Relaxed structures: amorphous Bi61Si39 oxide

A learned potential made each cell by melting and quenching, and DFT then relaxed it at 0 K.

A cell of the glass, with its volume free (Bi22O61Si14), relaxed in r2SCAN+rVV10:
97
Lattice="11.4354 0 0 0 11.4354 0 0 0 11.4354" pbc="T T T"
O 1.838 1.684 0.124
O 8.662 1.963 0.148
Bi 3.258 4.513 0.115
O 0.484 9.189 0.116
O 6.2 11.079 0.131
Bi 8.064 4.848 0.311
Bi 10.912 7.246 0.451
O 4.609 8.041 0.528
O 9.185 8.519 0.997
Bi 11.428 3.929 1.305
O 7.058 6.59 1.284
O 1.141 5.901 1.456
Si 2.408 1.489 1.619
O 3.594 0.362 1.697
O 9.718 5.291 1.68
Si 8.464 2.002 1.791
O 4.321 5.287 1.83
O 7.451 3.186 2.137
O 6.815 9.05 2.18
O 8.092 0.493 2.264
O 9.993 2.267 2.348
O 2.807 2.943 2.271
Bi 6.133 11.027 2.278
Bi 5.276 7.189 2.481
O 1.243 0.939 2.648
O 11.015 7.86 2.583
Bi 10.601 0.057 2.976
Bi 5.019 3.612 3.013
Bi 8.793 8.046 3.051
O 0.217 4.413 3.518
Bi 0.909 6.516 3.615
Bi 2.577 10.651 3.73
O 6.309 5.253 3.845
O 4.429 9.127 3.942
O 9.038 9.944 4.169
Bi 9.506 4.179 4.313
O 3.499 4.397 4.491
Bi 1.784 3.072 4.595
O 9.702 0.953 4.698
O 10.173 6.317 4.735
O 0.546 10.793 4.666
O 3.392 0.931 4.757
O 3.418 7 5.203
O 6.178 3.141 5.327
Si 8.866 11.13 5.303
Si 6.565 4.767 5.379
Si 3.998 8.502 5.404
O 7.344 0.117 5.668
O 2.703 9.511 5.781
O 10.572 3.458 5.998
O 8.075 4.872 5.951
O 0.096 8.086 5.964
O 1.291 4.834 6.051
Si 10.296 7.076 6.212
Si 3.478 1.297 6.363
O 5.701 5.605 6.44
O 3.049 2.835 6.544
Bi 3.545 5.285 6.538
O 5.094 8.653 6.58
Bi 0.668 10.055 6.626
O 9.608 10.642 6.719
O 8.937 7.764 6.771
Bi 6.867 1.853 6.899
Si 11.395 4.496 6.926
O 4.954 0.931 6.971
O 2.417 0.415 7.232
O 10.659 5.906 7.286
Bi 4.29 10.165 7.997
Bi 8.567 9.415 8.109
Bi 7.468 5.637 8.282
O 0.148 3.807 8.396
O 6.091 3.948 8.593
O 8.828 3.964 8.667
O 6.196 10.483 8.945
Bi 2.093 1.552 9.317
Si 10.233 3.564 9.324
O 10.364 9.361 9.299
O 3.714 3.05 9.425
O 10.257 1.914 9.506
O 6.068 1.662 9.724
Si 5.307 3.121 9.749
O 3.634 8.761 9.704
O 1.169 10.783 9.738
O 8.192 0.183 9.76
O 5.807 7.113 9.762
O 3.676 0.185 9.868
Si 6.537 0.157 10.084
O 3.324 6.236 10.347
O 8.453 6.557 10.332
Si 4.373 7.454 10.42
Si 11.26 10.143 10.41
Si 9.387 0.998 10.511
O 10.406 4.309 10.745
O 5.345 3.821 11.225
Bi 2.838 10.212 11.205
O 10.377 11.324 11.156
Bi 7.3 8.199 11.257

A cell of the glass, with its volume free (Bi22O61Si14), relaxed in r2SCAN+rVV10:
97
Lattice="11.3972 0 0 0 11.3972 0 0 0 11.3972" pbc="T T T"
O 8.709 10.896 0.022
O 0.577 11.066 0.033
O 3.978 5.505 0.318
Si 10.952 6.818 0.269
O 3.761 1.121 0.379
O 0.889 2.266 0.401
Bi 2.855 3.132 0.369
O 9.871 5.57 0.362
O 3.377 10.001 0.511
O 5.912 10.954 0.812
O 7.926 1.865 0.989
Bi 3.277 7.538 1.023
Si 0.463 0.885 1.136
Si 6.762 7.841 1.13
O 7.076 6.241 1.227
Si 4.314 11.175 1.183
Si 8.795 0.505 1.292
O 5.22 8.194 1.469
O 10.325 0.945 1.622
O 0.33 7.172 1.649
Bi 8.32 4.624 1.769
O 7.646 8.638 2.247
O 1.433 0.593 2.408
O 3.316 3.154 2.445
O 8.343 11.33 2.715
O 4.178 11.145 2.79
O 0.386 3.1 2.993
O 9.971 5.193 3.168
O 3.629 6.82 3.195
Bi 2.038 9.982 3.237
Bi 6.525 10.142 3.256
Bi 10.491 7.578 3.411
O 11.257 9.625 3.511
Bi 4.568 4.647 3.582
Si 10.64 3.856 3.804
O 9.354 2.839 4.004
O 7.176 4.384 3.988
Bi 2.116 2.28 4.062
O 5.585 8.389 4.338
Bi 10.021 11.392 4.283
O 0.716 6.783 4.54
Si 4.161 7.604 4.532
O 2.481 4.61 4.602
O 7.119 1.784 4.845
Si 7.924 3.189 4.791
O 4.43 2.967 4.992
O 3.036 8.651 5.038
O 1.934 11.209 4.974
O 8.27 10.183 5.068
O 11.344 4.315 5.22
Si 1.196 5.43 5.242
O 4.677 6.364 5.535
Bi 6.989 7.191 5.768
O 9.444 7.638 5.78
Bi 5.383 1.275 5.909
O 10.189 0.857 6.253
O 8.393 3.553 6.329
O 0.11 9.302 6.344
Bi 2.048 10.01 6.681
Si 7.868 10.133 6.672
O 2.325 2.602 6.835
O 1.615 5.588 6.805
Si 10.245 8.494 6.925
O 6.71 9.003 6.862
Bi 3.544 4.404 6.993
Bi 9.674 5.462 7.082
O 7.4 0.187 7.236
O 5.408 2.595 7.534
O 9.186 9.615 7.545
Bi 9.04 1.793 7.631
O 7.729 6.224 7.637
O 1.333 0.317 7.915
Si 1.533 1.927 8.091
O 10.652 7.432 8.099
O 0.089 2.66 8.352
Bi 1.556 7.158 8.861
O 9.445 4.629 9.006
O 3.07 4.934 9.207
O 4.795 0.013 9.305
O 2.518 2.01 9.423
Bi 5.055 2.096 9.543
O 5.585 5.586 9.461
O 1.194 9.186 9.551
O 7.149 1.466 9.876
Bi 7.641 6.007 9.893
O 3.563 7.393 10.043
Si 4.128 5.835 10.093
Bi 10.602 9.897 10.115
Bi 2.583 11.031 10.065
Bi 11.046 3.806 10.174
Bi 6.772 10.417 10.289
O 9.593 2.267 10.441
O 0.687 6.284 10.588
Si 8.035 2.436 10.843
O 7.455 3.937 10.918
O 7.026 8.277 10.967
O 10.156 8.143 11.141

A cell of the glass, with its volume free (Bi22O61Si14), relaxed in r2SCAN+rVV10:
97
Lattice="11.4909 0 0 0 11.4909 0 0 0 11.4909" pbc="T T T"
Bi 8.15 1.417 0.071
O 5.383 4.665 0.157
O 10.532 9.869 0.296
O 5.991 0.872 0.362
Bi 3.269 4.626 0.418
Bi 0.179 6.535 0.498
O 3.699 7.042 0.49
O 1.692 10.339 0.526
O 9.749 7.204 0.97
O 3.788 2.659 1.101
Si 0.377 2.217 1.241
O 10.271 2.099 1.558
O 7.309 2.989 1.647
Bi 7.122 5.21 1.641
O 0.985 3.653 1.678
O 3.742 11.403 1.69
O 7.857 9.222 1.83
Si 2.151 11.156 1.896
O 1.211 1.004 1.973
O 8.102 0.405 2.239
Bi 5.332 1.956 2.283
O 3.112 5.203 2.62
O 0.126 6.1 2.615
O 9.001 4.793 2.779
Si 7.88 10.44 2.894
O 11.333 8.803 2.993
Bi 9.013 2.735 3.204
O 5.609 4.246 3.167
Bi 9.754 7.173 3.244
O 1.908 10.361 3.245
O 7.122 6.882 3.53
Bi 1.152 4.523 3.629
Bi 5.331 8.305 3.73
Bi 11.067 10.94 3.7
Si 4.233 4.882 3.781
O 6.595 10.259 3.916
O 9.074 10.113 4.005
O 11.145 2.872 4.106
Bi 1.466 8.384 4.308
O 4.574 6.263 4.554
O 3.512 3.711 4.672
O 4.378 0.83 5.044
O 11.241 7.119 5.135
O 3.965 9.484 5.156
Bi 6.927 5.84 5.383
O 0.477 9.909 5.4
Si 11.395 2.118 5.55
O 10.501 0.775 5.595
O 1.48 1.67 5.604
O 9.117 5.754 5.583
O 6.325 7.975 5.714
Si 4.337 10.9 5.869
Bi 7.756 9.946 5.98
Bi 3.355 2.307 6.316
Si 10.285 6.607 6.341
O 10.924 3.143 6.716
O 5.76 10.655 6.69
O 9.39 7.863 7.03
O 3.22 11.277 7.05
Bi 1.114 10.917 7.233
O 2.179 4.491 7.277
O 8.249 0.067 7.494
O 11.154 5.986 7.513
O 4.295 6.133 7.451
O 7.073 6.555 7.75
Bi 5.274 8.02 7.73
Bi 8.829 2.27 7.848
O 1.705 8.87 7.75
Si 3.085 5.425 8.25
Si 8.293 7.554 8.206
Bi 0.282 4.17 8.386
O 7.508 8.964 8.44
O 1.23 1.723 8.542
O 9.236 4.318 8.726
O 2.067 6.513 9.022
Bi 6.8 11.271 8.961
Si 1.962 8.142 9.14
O 10.168 1.638 9.393
O 7.268 1.912 9.35
O 3.733 4.522 9.444
O 9.052 6.9 9.492
Si 0.237 1.293 9.715
Bi 5.963 4.936 9.653
O 3.402 8.629 9.77
O 0.42 11.136 9.87
Si 9.222 5.307 10.004
O 5.523 7.128 9.959
O 0.805 8.562 10.262
O 8.177 10.936 10.568
O 10.658 5.133 10.744
O 7.92 4.999 10.909
Si 4.443 7.958 10.925
Si 0.434 9.988 11.028
O 0.611 1.999 11.136
Bi 4.328 11.258 11.169
Bi 8.624 8.92 11.383
O 5.194 9.324 11.465

A cell of the glass, with its volume free (Bi22O61Si14), relaxed in r2SCAN+rVV10:
97
Lattice="11.5562 0 0 0 11.5562 0 0 0 11.5562" pbc="T T T"
O 7.128 3.242 0.046
O 9.582 2.101 0.132
Bi 7.435 5.951 0.199
Bi 6.019 10.737 0.235
O 3.548 11.046 0.19
O 0.692 3.41 0.391
O 2.911 2.067 0.485
O 1.885 6.873 0.525
O 8.766 7.503 0.842
Si 3.612 0.784 1.204
O 5.219 1.101 1.286
O 4.541 7.971 1.298
O 7.833 0.095 1.356
Bi 8.24 2.242 1.739
Bi 0.773 8.143 1.763
O 11.079 11.187 1.984
O 7.715 5.152 2.154
O 2.425 9.311 2.387
Si 3.958 8.824 2.53
Bi 9.004 10.306 2.583
O 3.048 0.611 2.709
O 5.013 10.07 2.695
Bi 0.645 1.221 2.817
O 10.381 2.48 2.975
O 10.19 5.076 3.14
Si 8.65 5.559 3.384
O 0.947 7.016 3.534
Si 10.865 3.773 3.814
O 8.826 7.12 3.764
O 8.686 0.423 3.911
O 0.904 3.852 3.928
O 4.007 7.877 3.886
Bi 4.941 0.212 3.955
O 7.519 9.442 3.978
Bi 2.235 5.552 4.177
O 8.057 4.681 4.644
O 6.457 7.061 4.635
Si 7.778 8.02 4.622
O 0.503 0.561 4.879
Si 4.982 7.458 5.109
Si 8.065 0.626 5.377
O 10.288 3.588 5.37
Bi 1.16 9.969 5.385
O 3.676 10.822 5.409
O 6.558 0.098 5.646
O 10.75 9.086 5.604
O 7.987 2.254 5.672
Si 8.692 3.71 5.783
O 4.311 6.189 5.838
O 5.189 8.709 6.14
O 1.579 5.87 6.2
O 8.326 8.105 6.164
O 9.079 0.031 6.529
Si 4.014 9.759 6.61
Si 9.83 8.404 6.728
O 2.683 8.832 6.807
Bi 0.035 1.258 6.944
O 8.525 4.334 7.249
O 1.043 10.999 7.316
O 1.59 2.745 7.378
Bi 6.059 4.634 7.374
Bi 11.3 5.104 7.474
O 10.438 7.104 7.453
Bi 3.048 6.442 7.654
O 3.741 4.271 7.812
Bi 5.83 0.7 7.993
O 9.654 9.465 7.997
O 4.578 10.474 7.95
Si 9.01 10.975 8.064
Si 2.854 2.993 8.36
O 3.789 1.698 8.63
O 5.748 6.293 8.596
O 7.479 10.826 8.551
Bi 6.603 8.362 8.666
O 9.963 0.41 8.919
O 6.371 3.235 8.931
O 1.002 6.103 9.007
Bi 0.479 8.408 9.09
O 10.896 3.946 9.362
O 2.637 8.583 9.78
Bi 2.52 10.927 9.762
Bi 8.857 3.117 9.9
O 2.354 3.47 9.875
O 8.156 7.592 9.921
O 5.888 0.723 10.221
O 1.098 1.166 10.395
O 5.448 8.764 10.383
O 0.661 10.089 10.529
O 10.737 7.695 10.648
Bi 5.271 2.731 10.732
Si 1.672 2.536 11.045
O 9.127 4.973 10.98
Bi 11.46 5.247 11.007
Bi 3.791 7.268 11.004
Si 9.22 8.231 10.995
Bi 10.642 11.539 11.11
O 9.141 9.83 11.154

A cell of the glass, with its volume free (Bi22O61Si14), relaxed in r2SCAN+rVV10:
97
Lattice="11.4421 0 0 0 11.4421 0 0 0 11.4421" pbc="T T T"
Bi 2.938 9.614 0.233
O 5.24 9.903 0.168
O 5.828 1.888 0.429
Si 4.87 6.305 0.446
O 0.92 6.187 0.506
O 0.39 1.133 0.649
O 5.591 4.928 0.792
O 5.915 7.445 0.945
Si 2.236 5.333 0.967
O 8.001 3.424 1.134
O 2.913 0.059 1.238
O 3.42 6.488 1.17
Si 6.111 9.065 1.235
O 7.684 9.386 1.186
O 10.144 10.577 1.401
O 8.034 0.86 1.505
Si 7.055 2.152 1.47
Bi 7.541 5.476 1.549
O 1.125 9.436 1.47
Bi 10.844 8.115 1.933
O 10.19 5.562 2.117
O 2.017 4.453 2.291
Bi 0.754 11.325 2.469
O 5.5 9.179 2.776
Bi 8.568 10.682 2.844
O 6.258 2.32 2.892
Bi 4.23 2.041 3.546
O 10.033 3.289 3.499
O 0.746 7.529 3.536
O 9.019 7.924 3.49
O 10.14 0.733 3.557
Si 10.162 4.902 3.6
O 10.92 9.671 3.617
O 6.606 7.168 4.146
Bi 1.943 5.635 4.154
Si 5.62 8.488 4.249
O 8.696 5.394 4.255
O 4.744 0.201 4.375
Si 10.428 2.014 4.46
Si 8.221 6.975 4.512
O 11.369 5.22 4.622
Si 0.419 8.762 4.588
O 0.579 1.98 4.825
Bi 7.385 2.962 4.966
O 4.28 7.941 4.957
O 1.733 9.56 5.034
O 5.128 2.96 5.229
O 6.269 9.683 5.224
O 2.446 3.804 5.269
O 7.229 0.734 5.39
Si 5.857 11.272 5.491
O 9.46 2.2 5.756
O 11.005 8.286 5.871
Si 1.543 2.652 5.967
O 8.338 7.234 6.093
Bi 8.954 9.351 6.354
Bi 4.428 5.809 6.505
O 2.426 6.733 6.474
O 2.575 1.562 6.601
Bi 2.968 8.847 6.627
O 5.233 0.049 6.994
O 0.533 3.199 7.113
O 7.126 3.239 7.076
O 10.267 11.188 7.129
Bi 4.467 2.268 7.379
Bi 8.65 1.049 7.554
Bi 11.284 7.02 7.651
O 4.62 7.529 7.894
O 3.564 4.453 8.015
O 7.725 10.284 7.955
O 9.691 8.372 8.117
O 1.237 8.517 8.204
O 6.241 5.703 8.272
Bi 0.568 10.751 8.489
Si 0.04 2.923 8.634
Bi 7.901 4.388 8.656
O 9.864 2.749 8.758
Si 5.679 7.013 9.035
Bi 5.905 10.367 8.995
O 0.713 1.592 9.291
O 0.526 4.288 9.418
Bi 2.362 5.539 9.366
O 6.758 8.115 9.487
O 4.509 1.476 9.616
O 6.978 0.602 9.812
O 6.596 3.222 9.75
O 10.639 6.823 9.938
O 10.594 10.341 10.053
O 2.304 10.929 10.082
Bi 9.054 8.334 10.168
Si 5.97 1.828 10.26
O 4.655 6.571 10.272
Bi 2.37 1.437 11.007
O 2.75 4.43 11.135
O 8.489 6.079 11.186
Bi 9.942 0.583 11.272
Bi 10.554 5.112 11.269

A cell of the glass, with its volume free (Bi22O61Si14), relaxed in r2SCAN+rVV10:
97
Lattice="11.2927 0 0 0 11.2927 0 0 0 11.2927" pbc="T T T"
O 6.987 10.07 0.061
Si 0.719 9.638 0.247
Bi 6.835 1.138 0.26
Si 1.365 2.75 0.259
Si 3.997 4.249 0.263
Si 5.449 9.632 0.327
O 9.276 4.28 0.455
O 2.445 1.588 0.606
O 0.045 8.245 0.625
O 2.469 4.161 0.757
O 2.858 7.935 0.777
O 4.681 11.018 0.761
Bi 10.701 6.257 1.014
Bi 6.776 4.958 1.141
O 5.083 3.646 1.285
O 8.675 7.002 1.256
O 0.365 3.483 1.381
O 5.404 8.439 1.454
O 1.316 10.405 1.538
Bi 9.745 2.447 1.795
Si 3.9 8.004 1.998
Bi 3.036 0.297 2.155
O 7.597 3.298 2.33
O 3.964 6.559 2.721
O 3.475 9.188 3.061
Bi 1.475 4.125 3.237
Bi 8.183 7.444 3.318
O 6.399 5.225 3.424
O 10.296 6.999 3.45
O 8.565 0.806 3.484
O 2.627 2.427 3.723
O 10.889 2.811 3.666
Si 6.912 3.68 3.801
Bi 1.43 8.573 3.871
O 8.635 9.462 3.967
O 6.237 10.731 4.141
O 5.692 2.725 4.234
Si 7.849 10.887 4.278
Bi 4.665 6.431 4.704
O 8.137 3.753 4.817
O 1.175 10.426 4.862
Bi 10.405 1.179 4.978
O 0.333 5.311 5.046
Si 10.594 6.582 5.026
O 3.347 4.841 5.069
O 2.819 7.614 5.195
O 3.51 0.314 5.304
Bi 3.946 2.685 5.416
O 9.056 6.544 5.582
Bi 4.958 9.932 5.639
O 0.14 7.796 5.739
Si 2.03 0.01 5.943
O 8.224 11.085 5.895
O 1.136 1.334 6.199
O 6.759 8.424 6.479
O 9.712 2.405 6.578
Bi 8.871 8.958 6.622
Bi 8.536 4.452 6.747
Bi 1.862 6.083 6.665
O 6.472 5.857 7.073
O 2.33 10.412 7.316
O 5.528 11.202 7.306
O 6.846 3.107 7.514
Si 6.105 7.389 7.618
O 11.06 5.394 7.669
O 4.499 7.539 7.672
Bi 7.523 0.852 7.965
Bi 0.042 2.743 7.977
O 2.953 4.478 8.075
O 3.204 1.846 8.234
Bi 0.577 9.643 8.393
O 9.814 7.746 8.473
O 8.366 10.018 8.49
O 1.089 7.448 8.586
O 10.932 0.704 8.797
Si 10.943 6.585 8.765
Bi 6.036 4.54 8.854
Bi 4.118 0.027 9.011
Si 2.949 3.215 9.053
O 6.773 7.607 9.075
O 9.63 3.122 9.245
O 8.063 5.239 9.426
O 5.993 0.953 9.64
O 1.53 3.137 9.926
Bi 3.414 7.429 10.038
Bi 8.344 8.585 10.107
O 4.114 3.303 10.194
Si 8.711 3.98 10.232
O 10.748 5.968 10.221
O 4.754 9.103 10.245
O 1.73 9.638 10.193
Si 10.371 0.658 10.339
O 8.783 0.875 10.562
O 7.241 3.249 10.65
O 10.693 10.411 10.83
O 4.54 5.724 11.058
O 11.236 1.672 11.264
